Relaxed crystal structures

MgCdO2 (I41/amd), relaxed in r2SCAN:
{"group": "I4_1/amd", "origin": 1, "cell": {"a": 4.498, "c": 8.983}, "sites": [["Mg", "4a", 0, 0, 0], ["Cd", "4b", 0, 0, 0.5], ["O", "8e", 0, 0, 0.2306]]}
